Relaxed structures: P42/mnm RuO2(110) on Pm-3m Sc3InN(100)

2 cells of RuO2(110) on 2 of Sc3InN(100), with [1-10] along [011]; the film is strained by +1.2% and −0.4% in the plane and −0.2% along its normal. The learned potential PET-MAD placed the film on the substrate, for up to three pairs of terminations. DFT then relaxed up to 6 Å on each side of the interface, with the rest of the substrate held and the rest of the film rigid, and the same atoms of each slab alone.

The interface (6 In, 6 N, 32 O, 16 Ru and 18 Sc atoms), relaxed in r2SCAN+rVV10:
78
Lattice="4.453 4.453 0 -4.453 4.453 0 0 0 38.4" pbc="T T F"
Sc -2.225 2.226 7.165
Sc -2.225 6.679 7.165
In -0.001 4.449 7.252
In -0.001 8.902 7.252
Sc 0.002 2.224 9.332
Sc -2.224 4.449 9.333
Sc 2.229 4.449 9.333
N -2.227 6.675 9.346
Sc 0.002 6.677 9.332
N 2.226 6.675 9.346
Sc -2.224 2.228 11.557
In 0 4.45 11.594
Sc -2.224 6.681 11.557
In 0 8.903 11.594
N -2.227 2.226 13.778
Sc 0 2.227 13.778
N 2.227 2.226 13.778
Sc -2.226 4.453 13.778
Sc 2.226 4.453 13.778
Sc 0 6.679 13.778
In 0 4.453 15.822
In 0 0.001 15.91
Sc -2.226 2.228 16.085
Sc 2.227 2.228 16.063
N 2.228 2.229 18.194
N -2.225 2.229 18.3
Sc 0.023 2.234 18.482
Sc 2.222 4.434 18.483
Sc -2.219 4.477 18.483
Sc -0.02 6.677 18.483
O 0.001 4.456 18.579
O 0.001 0.004 19.058
Ru 2.228 2.23 20.437
O 0.253 2.499 20.534
O 1.959 4.206 20.534
O -1.956 4.708 20.534
O -0.249 6.415 20.535
Ru -1.129 1.135 20.631
Ru -3.321 3.326 20.632
Ru 0.002 4.457 20.695
O 0.002 0.005 21.782
O -2.225 2.23 21.817
O 2.23 2.232 22.456
O 0.003 4.458 22.558
Ru 0.003 0.005 23.737
O -0.247 1.98 23.725
Ru -2.224 2.232 23.739
Ru 1.122 3.34 23.717
O -2.475 4.208 23.725
O 2.481 4.708 23.724
Ru -1.116 5.577 23.717
O 0.252 6.936 23.724
O 2.229 2.232 24.939
O 0.003 4.458 24.939
O 0.002 0.005 25.648
O -2.225 2.231 25.648
Ru -1.111 1.118 26.858
Ru 2.229 2.232 26.885
O 0.259 2.489 26.87
Ru -3.337 3.345 26.858
O 1.971 4.201 26.871
Ru 0.002 4.458 26.885
O -1.967 4.715 26.87
O -0.255 6.427 26.871
O 0.003 0.007 28.059
O -2.224 2.233 28.059
O 2.23 2.232 28.82
O 0.004 4.458 28.82
Ru 0.004 0.004 29.929
Ru -2.222 2.23 29.929
O -0.266 1.959 30.07
Ru 1.115 3.347 30.101
O -2.493 4.186 30.07
O 2.502 4.729 30.065
Ru -1.112 5.574 30.101
O 0.276 6.955 30.065
O 2.228 2.237 31.181
O 0.002 4.463 31.181

The strained slab of P42/mnm RuO2(110) alone (32 O and 16 Ru atoms), relaxed in r2SCAN+rVV10:
48
Lattice="4.453 4.453 0 -4.453 4.453 0 0 0 25.6" pbc="T T F"
O 0.005 0.009 6.922
O -2.221 2.235 6.922
Ru -1.108 1.122 7.986
Ru -3.334 3.349 7.986
O 0.275 2.504 8.052
O 1.964 4.192 8.053
O -1.952 4.73 8.052
O -0.263 6.419 8.053
Ru 2.232 2.235 8.186
Ru 0.006 4.461 8.186
O 0.005 0.008 9.281
O -2.222 2.235 9.28
O 2.232 2.234 10.044
O 0.005 4.461 10.044
Ru 0.005 0.008 11.205
O -0.25 1.979 11.217
Ru -2.222 2.234 11.205
Ru 1.118 3.347 11.243
O -2.477 4.205 11.217
O 2.487 4.716 11.216
Ru -1.108 5.574 11.243
O 0.26 6.943 11.216
O 2.232 2.234 12.446
O 0.005 4.46 12.446
O 0.004 0.007 13.155
O -2.222 2.233 13.155
Ru -1.108 1.12 14.365
Ru 2.231 2.234 14.392
O 0.262 2.491 14.377
Ru -3.335 3.347 14.365
O 1.974 4.203 14.378
Ru 0.004 4.46 14.392
O -1.965 4.717 14.377
O -0.253 6.429 14.378
O 0.005 0.009 15.566
O -2.221 2.235 15.566
O 2.232 2.234 16.327
O 0.006 4.46 16.327
Ru -2.22 2.232 17.436
Ru -4.446 4.459 17.436
O -0.264 1.961 17.577
Ru 1.117 3.349 17.608
O -2.49 4.188 17.577
O 2.505 4.731 17.572
Ru -1.11 5.576 17.608
O 0.278 6.957 17.572
O 2.231 2.239 18.689
O 0.004 4.465 18.689
